Relaxed surfaces of Si3As4O12 (C2)

Miller indices refer to the conventional cell with roughly a = 8.8 Å, b = 4.8 Å, c = 13.2 Å, beta = 101.4°. A slab's termination, or an adsorbate's site, needn't be the most stable one. Unless it was free, the lattice is the bulk crystal's, which may come from another functional.

A (001) slab (8 As, 24 O and 6 Si atoms), relaxed in r2SCAN+rVV10 with the first 14 atoms held:
38
Lattice="4.8192 0 0 0 8.7888 0 0 0 26.8431" pbc="T T F"
As 4.074 1.197 11.473
As 1.665 5.591 11.473
O 0.619 2.299 11.836
O 3.029 6.694 11.836
O 3.073 1.94 12.756
O 0.663 6.335 12.756
Si 1.525 2.105 13.176
Si 3.934 6.5 13.176
O 0.956 0.806 13.948
O 3.366 5.201 13.948
O 1.44 3.402 14.137
O 3.85 7.797 14.137
Si 0.002 0 14.966
Si 2.411 4.394 14.966
O 0.827 5.388 7.11
As 4.664 6.868 7.108
As 1.076 3.654 7.454
O 1.071 7.937 7.867
O 2.798 3.595 7.975
O 3.486 6.572 8.455
O 0.424 3.635 9.108
As 2.26 7.705 9.18
As 3.538 3.757 9.604
O 1.236 6.481 10.009
O 3.414 2.016 10.052
O 3.928 1.044 15.797
O 1.503 5.401 15.826
O 3.393 3.574 15.942
O 0.852 7.917 16.012
Si 4.028 2.343 16.737
Si 0.922 6.523 16.813
O 0.754 2.677 17.16
O 4.272 6.014 17.32
O 3.18 1.998 18.096
O 1.888 6.898 18.083
O 2.3 4.433 18.538
As 1.707 2.765 18.675
As 3.207 5.957 18.753

A (20-3) slab (16 As, 48 O and 12 Si atoms), relaxed in r2SCAN+rVV10 with the first 34 atoms held:
76
Lattice="4.8192 0 0 2.4096 16.696 0 0 0 26.7026" pbc="T T F"
Si 6.344 13.99 10.996
As 3.957 1.849 11.133
O 3.073 14.42 11.133
O 0.823 2.441 11.222
O 5.439 7.407 11.3
O 6.259 12.426 11.397
As 4.074 15.885 11.364
Si 2.411 11.157 11.645
As 4.074 6.43 11.926
O 1.44 9.888 11.893
O 5.439 14.908 11.991
O 3.232 3.178 12.069
As 1.547 3.769 12.157
O 3.073 7.894 12.158
Si 1.525 8.325 12.295
O 3.366 11.44 12.913
O 3.532 16.466 12.939
O 1.122 3.079 13.764
O 5.776 8.105 13.79
Si 3.934 11.22 14.408
O 5.482 11.651 14.545
As 3.957 15.776 14.545
O 5.642 16.367 14.634
O 3.029 4.637 14.712
O 3.85 9.657 14.809
As 6.484 13.115 14.776
Si 4.821 8.388 15.057
As 1.665 3.66 15.338
O 3.85 7.119 15.305
O 3.029 12.138 15.403
O 0.823 0.408 15.481
As 3.957 0.999 15.569
O 5.482 5.125 15.57
Si 3.934 5.555 15.707
As 1.323 6.766 6.961
O 4.528 15.084 7.024
O 5.974 8.559 7.101
O 4.622 0.249 7.24
As 3.77 1.82 7.633
O 2.945 6.4 7.594
Si 3.693 16.414 7.628
O 2.17 1.065 7.678
O 2.925 10.335 7.862
O 3.698 12.855 8.438
O 5.356 6.327 8.509
Si 4.424 14.292 8.499
As 1.589 9.431 8.604
O 5.379 10.88 8.565
Si 3.839 11.278 8.815
As 3.839 7.118 8.978
O 3.476 15.557 9.015
O 3.855 2.238 9.358
O 5.727 14.18 9.471
O 3.502 5.954 10.308
O 3.364 10.984 10.346
O 5.774 8.561 16.356
O 5.912 13.59 16.395
O 3.317 5.365 17.232
O 3.855 0.611 17.345
O 1.066 3.987 17.688
As 6.249 12.427 17.725
Si 1.429 8.267 17.888
O 2.969 8.665 18.138
As 3.999 10.114 18.099
Si 2.014 5.252 18.204
O 2.946 13.218 18.193
O 1.288 6.69 18.265
O 5.334 9.21 18.84
O 2.17 1.784 19.024
As 3.77 1.028 19.069
Si 1.284 3.131 19.074
O 5.355 13.145 19.108
O 4.622 2.6 19.462
O 3.565 10.986 19.602
O 2.118 4.461 19.679
As 3.733 12.779 19.741

A (001) slab (4 As, 12 O and 3 Si atoms), relaxed in r2SCAN+rVV10:
19
Lattice="4.8192 0 0 -2.4096 4.3944 0 0 0 25.7371" pbc="T T F"
O 0.337 3.166 6.727
As -0.639 4.361 7.242
O -1.334 3.693 8.745
As -0.889 1.972 9.124
O 0.727 2.352 9.724
O 3.121 1.892 10.697
Si 1.551 2.082 11.103
O 0.983 0.77 11.83
O 1.462 3.357 12.09
Si 0.018 0 12.869
O 3.872 1.037 13.648
O -1.427 3.624 13.907
Si -0.859 2.312 14.634
O 0.711 2.503 15.04
O 3.137 2.042 16.013
As 1.52 2.423 16.613
O 1.075 0.701 16.992
As 1.771 0.033 18.495
O 2.747 1.229 19.011
